Relaxed structures from a DFT study of the reaction Si-N + HF → Si-F + H-N of one molecule with one Si-N bond in amorphous Hf2Si2O5N2

They can include metastable forms, forms that only their symmetry keeps from distorting, and reference structures, such as a clean host or a free molecule. Many lattices were held, and may come from another functional. Learned potentials proposed many of the starting structures, and made any amorphous part.

A cell of the film with the gas or its products, at a minimum along the reaction's path (1 F, 1 H, 20 Hf, 20 N, 50 O and 20 Si atoms), relaxed in r2SCAN+rVV10:
112
Lattice="11.173 -0.1768 -0.0694 -0.1798 10.9036 -0.0753 -0.0705 -0.0753 11.4822" pbc="T T T"
Si 7.055 10.162 -0.081
O 7.683 0.819 0.151
O 3.353 8.595 0.191
O 4.842 4.99 0.464
O 9.594 6.097 0.481
N 5.71 7.5 0.569
Hf 9.757 8.26 0.719
O 0.665 4.574 0.893
O 4.182 0.13 0.967
N 6.589 3.269 1.054
Hf 3.743 6.676 1.073
O 10.326 10.143 1.082
Si 7.464 1.889 1.396
O 6.834 9.8 1.549
O 1.357 1.422 1.634
Si 6.636 8.155 1.793
O 8.976 2.166 1.981
O 8.196 7.658 2.049
Si 0.382 0.206 2.137
O 0.011 7.607 2.098
Hf 1.848 3.438 2.234
O 3.151 4.921 2.17
Hf 10.509 5.446 2.267
Hf 5.016 3.938 2.426
O 3.63 2.382 2.457
Hf 3.252 0.418 2.682
O 6.629 1.259 2.659
O 5.822 5.699 2.881
N 3.171 7.585 2.904
N 1.273 10.132 2.933
N 11.062 3.573 3.141
O 8.784 5.149 3.067
Si 9.991 2.283 3.207
O 10.754 0.783 3.345
N 6.163 8.229 3.452
Hf 1.325 8.086 3.637
N 4.348 10.014 3.677
Hf 6.385 10.579 3.698
Hf 7.417 6.377 3.789
Si 4.455 8.255 3.76
O 2.166 3.662 4.321
O 5.352 3.634 4.391
N 0.137 6.402 4.594
O 8.292 -0.1 4.705
O 9.383 2.366 4.73
N 2.778 0.872 4.848
O 10.751 8.826 4.75
Hf 0.692 10.835 4.966
O 8.762 7.06 5.226
Si 2.325 2.395 5.338
Hf 0.152 4.324 5.303
Si 10.338 7.405 5.446
O 4.212 7.945 5.378
O 1.983 9.305 5.39
O 5.711 0.836 5.545
Si 8.958 1.039 5.617
Si 5.597 4.484 5.709
Hf 3.823 10.172 5.694
O 0.737 2.24 5.755
N 6.719 5.774 5.767
O 4.241 5.371 6.267
H 9.689 10.09 6.291
N 10.272 0.133 6.376
O 5.781 9.327 6.539
O 3.178 2.93 6.595
O 1.661 5.084 6.636
O 7.972 1.708 6.68
Si 6.325 1.755 6.774
N 10.142 4.596 6.914
Hf 5.505 7.288 6.912
N 5.82 3.379 6.981
Si 3.111 4.473 7.039
Hf 8.45 5.953 7.122
N 10.227 7.374 7.204
O 3.754 10.655 7.688
O 1.468 0.435 7.832
O 7.488 7.635 7.933
Si 11.016 0.346 7.976
Hf 0.505 6.138 7.969
O 6.098 1.128 8.24
O 7.878 4.178 8.328
Hf 5.726 10.121 8.381
Si 6.231 4.154 8.464
O 5.864 5.764 8.485
O 1.78 7.519 8.528
F 7.811 10.061 8.459
O 10.565 1.724 8.617
O 3.278 4.496 8.626
O 4.943 8.072 8.704
O 10.42 9.972 8.742
Si 2.808 0.353 8.807
Hf 9.898 3.525 8.77
Hf 9.227 8.437 8.932
O 3.272 1.846 9.23
O 9.059 6.25 9.38
N 0.364 4.824 9.533
Si 3.648 3.33 9.73
N 5.407 3.5 9.847
N 2.599 10.188 10.018
Hf 6.268 7.415 10.139
Hf 1.668 8.207 10.322
O 10.78 8.061 10.487
N 5.545 9.846 10.499
O 9.128 3.765 10.614
Si 8.781 5.32 10.715
N 7.992 8.731 10.806
O 2.556 3.656 10.924
Si 1.371 4.885 10.926
O 7.121 5.415 10.867
Si 3.89 9.948 11.132
N 2.119 6.372 11.203
Si 6.036 4.176 11.289

A cell of the film after the reaction (1 F, 1 H, 20 Hf, 20 N, 50 O and 20 Si atoms), relaxed in r2SCAN+rVV10:
112
Lattice="11.173 -0.1768 -0.0694 -0.1798 10.9036 -0.0753 -0.0705 -0.0753 11.4822" pbc="T T T"
Si 4.203 9.935 -0.065
O 7.756 0.823 0.03
O 9.652 6.083 0.399
O 3.379 8.593 0.378
O 4.84 4.952 0.488
N 5.733 7.436 0.506
Hf 9.815 8.248 0.66
O 0.657 4.609 0.925
N 6.623 3.274 1.015
O 10.255 10.161 1.018
Hf 3.778 6.628 1.138
O 4.495 0 1.277
Si 7.561 1.921 1.262
O 7 9.735 1.435
O 1.299 1.44 1.632
O 9.097 2.233 1.741
Si 6.698 8.077 1.69
O -0.001 7.592 2.021
O 8.243 7.601 1.983
Si 0.303 0.215 2.104
O 3.162 4.875 2.188
Hf 1.812 3.444 2.27
Hf 10.452 5.461 2.277
O 3.58 2.346 2.423
Hf 5.025 3.856 2.434
O 6.765 1.291 2.537
Hf 3.114 0.395 2.75
N 1.208 10.095 2.807
O 5.775 5.652 2.877
N 3.143 7.529 2.93
O 8.708 5.151 3.04
Si 9.896 2.296 3.134
N 10.983 3.582 3.186
O 10.641 0.783 3.302
N 6.103 8.213 3.292
Hf 6.197 10.474 3.267
Hf 1.304 8.122 3.6
Hf 7.353 6.355 3.794
Si 4.419 8.219 3.773
N 4.252 9.983 3.754
O 2.139 3.693 4.344
O 8.914 2.289 4.439
O 5.344 3.584 4.411
N 0.065 6.439 4.529
O 10.604 8.838 4.628
O 7.619 10.661 4.576
N 2.579 0.879 4.785
Hf 0.451 10.813 5.033
O 8.701 7.047 5.249
Si 8.455 1.028 5.35
Si 2.171 2.39 5.343
Hf 0.166 4.421 5.292
O 4.358 7.788 5.343
O 1.939 9.217 5.257
Si 10.274 7.442 5.401
O 5.258 0.914 5.746
O 0.567 2.308 5.685
Si 5.574 4.419 5.747
Hf 3.662 10.284 5.731
N 6.704 5.713 5.765
F 9.829 0.364 5.879
O 4.236 5.321 6.298
O 7.686 1.586 6.612
O 2.997 2.901 6.644
O 1.669 5.166 6.641
O 5.299 9.406 6.842
Si 6.069 1.641 6.932
N 10.139 4.693 6.888
Hf 5.497 7.339 6.956
N 0.462 10.581 7.041
N 5.71 3.328 7.074
Si 3.081 4.455 7.051
Hf 8.383 5.956 7.135
N 10.26 7.426 7.171
H 0.998 9.766 7.337
O 3.284 -0.066 7.786
O 7.503 7.844 7.862
Hf 0.533 6.206 7.98
O 10.513 1.781 8.145
O 7.92 4.068 8.244
Si 11.03 0.275 8.327
O 5.936 0.894 8.366
O 6.137 5.793 8.413
Si 6.284 4.137 8.457
O 3.269 4.549 8.638
O 1.802 7.622 8.557
Hf 9.93 3.525 8.668
Hf 4.859 10.085 8.662
O 4.844 7.907 8.833
Hf 9.314 8.391 8.847
O 9.594 10.296 8.761
Si 2.626 0.498 9.216
O 8.991 6.236 9.33
O 3.332 1.928 9.386
O 1.048 0.522 9.536
N 0.368 4.882 9.532
Si 3.668 3.445 9.786
N 5.425 3.595 9.848
Hf 6.369 7.423 10.102
N 3.1 10.176 10.098
Hf 1.791 8.217 10.393
O 10.887 8.159 10.383
O 9.148 3.731 10.53
N 5.66 9.741 10.578
Si 8.811 5.281 10.673
N 8.086 8.708 10.699
Si 1.345 4.927 10.95
O 7.162 5.42 10.877
O 2.548 3.737 10.955
N 2.131 6.405 11.232
Si 6.064 4.215 11.3
Si 7.157 10.074 11.294

A cell of the film with the gas or its products, at a minimum along the reaction's path (1 F, 1 H, 20 Hf, 20 N, 50 O and 20 Si atoms), relaxed in r2SCAN+rVV10:
112
Lattice="11.173 -0.1768 -0.0694 -0.1798 10.9036 -0.0753 -0.0705 -0.0753 11.4822" pbc="T T T"
Si 7.112 10.233 -0.08
O 7.665 0.905 0.14
O 3.345 8.713 0.343
O 4.87 5.057 0.485
O 9.614 6.186 0.509
N 5.757 7.569 0.652
Hf 9.803 8.315 0.748
O 4.168 0.303 1.016
O 0.702 4.672 0.981
N 6.621 3.357 1.083
O 10.315 10.216 1.062
Hf 3.823 6.72 1.173
Si 7.441 1.944 1.414
O 6.889 9.885 1.56
O 1.368 1.466 1.677
Si 6.709 8.25 1.845
Si 0.379 0.245 2.138
O 8.927 2.139 2.065
O 0.045 7.616 2.056
O 8.263 7.755 2.078
O 3.172 4.927 2.191
Hf 1.834 3.466 2.329
Hf 10.474 5.475 2.365
Hf 5.025 3.945 2.474
O 6.506 1.342 2.624
O 3.61 2.423 2.556
Hf 3.19 0.456 2.752
N 1.258 10.109 2.874
O 5.741 5.754 2.95
N 3.199 7.555 2.967
O 8.706 5.196 3.066
N 10.997 3.584 3.194
Si 9.943 2.279 3.286
O 10.766 0.801 3.37
N 6.196 8.297 3.482
Hf 1.324 8.063 3.608
N 4.278 10.001 3.677
Hf 6.322 10.67 3.676
Si 4.485 8.25 3.789
Hf 7.367 6.398 3.856
O 5.402 3.616 4.426
O 2.119 3.662 4.369
O 8.277 -0.089 4.527
N 0.091 6.39 4.571
O 10.69 8.749 4.572
O 9.367 2.333 4.819
N 2.618 0.868 4.881
Hf 0.552 10.707 4.947
O 8.726 7.039 5.311
Si 2.275 2.409 5.419
Hf 0.084 4.277 5.396
Si 10.298 7.411 5.412
O 4.316 7.903 5.394
O 1.92 9.21 5.376
O 5.598 0.747 5.539
Si 8.989 0.88 5.619
Hf 3.734 10.152 5.678
Si 5.663 4.404 5.779
N 6.764 5.715 5.81
O 0.763 2.462 6.031
N 10.345 0.074 6.236
O 4.331 5.352 6.341
O 7.863 1.373 6.642
O 3.249 2.96 6.59
O 1.705 5.158 6.649
Si 6.279 1.555 6.83
O 5.427 9.369 6.858
N 5.9 3.248 7.027
Si 3.14 4.496 7.045
N 10.186 4.685 7.038
Hf 5.543 7.286 7.008
Hf 8.441 5.893 7.229
N 10.287 7.473 7.193
O 3.431 -0.013 7.604
Si 10.62 0.407 7.873
Hf 0.53 6.255 7.897
O 7.526 7.76 7.987
O 9.933 1.821 8.065
O 5.949 0.868 8.262
O 1.03 0.474 8.381
O 7.976 4.049 8.432
O 6.111 5.707 8.406
Si 6.339 4.06 8.481
O 3.289 4.523 8.644
O 1.83 7.59 8.572
Hf 4.872 10.089 8.622
O 9.669 10.228 8.714
Si 2.542 0.51 8.9
O 4.871 7.916 8.865
Hf 9.319 8.376 8.924
Hf 10.002 3.455 9.021
H 1.2 4.237 9.097
O 3.167 1.94 9.307
O 9.157 6.194 9.407
N 0.598 4.935 9.567
Si 3.683 3.395 9.78
N 5.436 3.531 9.877
N 2.913 10.211 9.918
F 0.089 2.522 10.194
Hf 6.328 7.515 10.235
Hf 1.761 8.237 10.382
O 10.872 8.18 10.448
N 5.559 9.852 10.604
O 9.132 3.82 10.799
Si 8.784 5.364 10.791
N 8.024 8.805 10.785
O 7.13 5.504 10.89
O 2.647 3.763 11.002
Si 1.483 4.968 11.093
Si 6.058 4.245 11.317
N 2.185 6.47 11.294
Si 3.955 10.024 11.298

A cell of the film with the gas or its products, at a minimum along the reaction's path (1 F, 1 H, 20 Hf, 20 N, 50 O and 20 Si atoms), relaxed in r2SCAN+rVV10:
112
Lattice="11.173 -0.1768 -0.0694 -0.1798 10.9036 -0.0753 -0.0705 -0.0753 11.4822" pbc="T T T"
Si 7.023 10.182 -0.054
O 3.18 8.407 0.127
O 7.643 0.834 0.19
O 9.625 6.188 0.422
O 4.916 4.956 0.52
N 5.719 7.488 0.596
Hf 9.744 8.325 0.715
O 0.751 4.395 1.001
O 4.028 -0.054 1.07
N 6.636 3.254 1.141
Hf 3.804 6.602 1.106
O 10.26 10.191 1.141
Si 7.492 1.864 1.472
O 6.796 9.821 1.579
O 1.341 1.43 1.705
Si 6.634 8.181 1.814
O 9.013 2.164 2.019
O 8.2 7.698 2.03
Hf 10.46 5.354 2.122
O -0.014 7.457 2.135
Si 0.352 0.218 2.187
O 3.162 4.833 2.191
Hf 1.877 3.353 2.471
Hf 5.035 3.867 2.499
O 3.655 2.306 2.582
O 6.635 1.261 2.729
Hf 3.174 0.358 2.788
O 5.744 5.678 2.931
N 3.154 7.525 2.887
N 1.232 10.079 2.902
O 8.777 5.213 3.031
Si 9.931 2.284 3.339
N 11.001 3.599 3.278
O 10.763 0.806 3.42
N 6.137 8.212 3.466
Hf 1.302 8.069 3.619
N 4.255 9.941 3.736
Hf 7.357 6.355 3.81
Si 4.427 8.179 3.775
Hf 6.315 10.575 3.759
O 2.231 3.655 4.438
O 10.543 8.892 4.438
O 5.369 3.593 4.469
O 8.047 10.64 4.646
O 9.181 2.233 4.774
N 2.563 0.845 4.922
N 0.251 6.643 4.956
Hf 0.488 10.745 5.006
O 8.65 7.132 5.231
Hf 0.16 4.417 5.399
Si 10.173 7.632 5.382
O 4.2 7.791 5.367
O 1.802 9.189 5.439
Si 2.257 2.388 5.489
O 5.629 0.708 5.581
Si 8.934 0.839 5.681
Hf 3.65 10.085 5.709
Si 5.652 4.369 5.826
N 6.712 5.726 5.794
O 0.71 2.527 5.993
N 10.348 0.202 6.356
O 4.321 5.26 6.478
O 3.234 2.85 6.698
O 1.737 5.032 6.745
O 7.904 1.353 6.8
N 10.072 4.884 6.792
O 5.29 9.304 6.826
Si 6.289 1.499 6.89
Hf 5.45 7.256 6.999
N 5.947 3.215 7.068
N 10.175 7.766 7.134
Si 3.141 4.378 7.194
Hf 8.356 6.058 7.162
Hf 0.735 6.779 7.298
O 3.391 -0.054 7.595
O 7.431 7.898 7.897
Si 10.626 0.547 7.997
O 5.912 0.78 8.291
O 8.079 4.141 8.338
O 2.109 7.803 8.256
O 10.371 2.076 8.383
O 6.177 5.703 8.444
O 1.011 0.406 8.481
Si 6.441 4.05 8.491
Hf 4.813 10.003 8.644
Hf 10.187 3.95 8.69
O 3.299 4.387 8.797
O 9.529 10.435 8.792
Si 2.538 0.401 8.927
O 4.884 7.835 8.882
Hf 9.271 8.53 8.902
N 0.332 5.97 9.14
H 1.253 5.509 9.159
O 3.244 1.8 9.324
O 8.8 6.425 9.408
Si 3.82 3.207 9.83
N 5.562 3.442 9.882
N 2.886 10.081 9.876
F 0.836 3.674 10.03
Hf 6.396 7.413 10.173
Hf 1.609 7.78 10.161
O 10.811 8.245 10.434
O 9.398 3.958 10.553
N 5.489 9.761 10.621
Si 8.781 5.404 10.687
N 8 8.813 10.815
O 7.157 5.378 10.961
N 2.238 6.069 11.137
O 2.929 3.422 11.203
Si 1.687 4.509 11.202
Si 3.833 9.77 11.253
Si 6.102 4.139 11.363
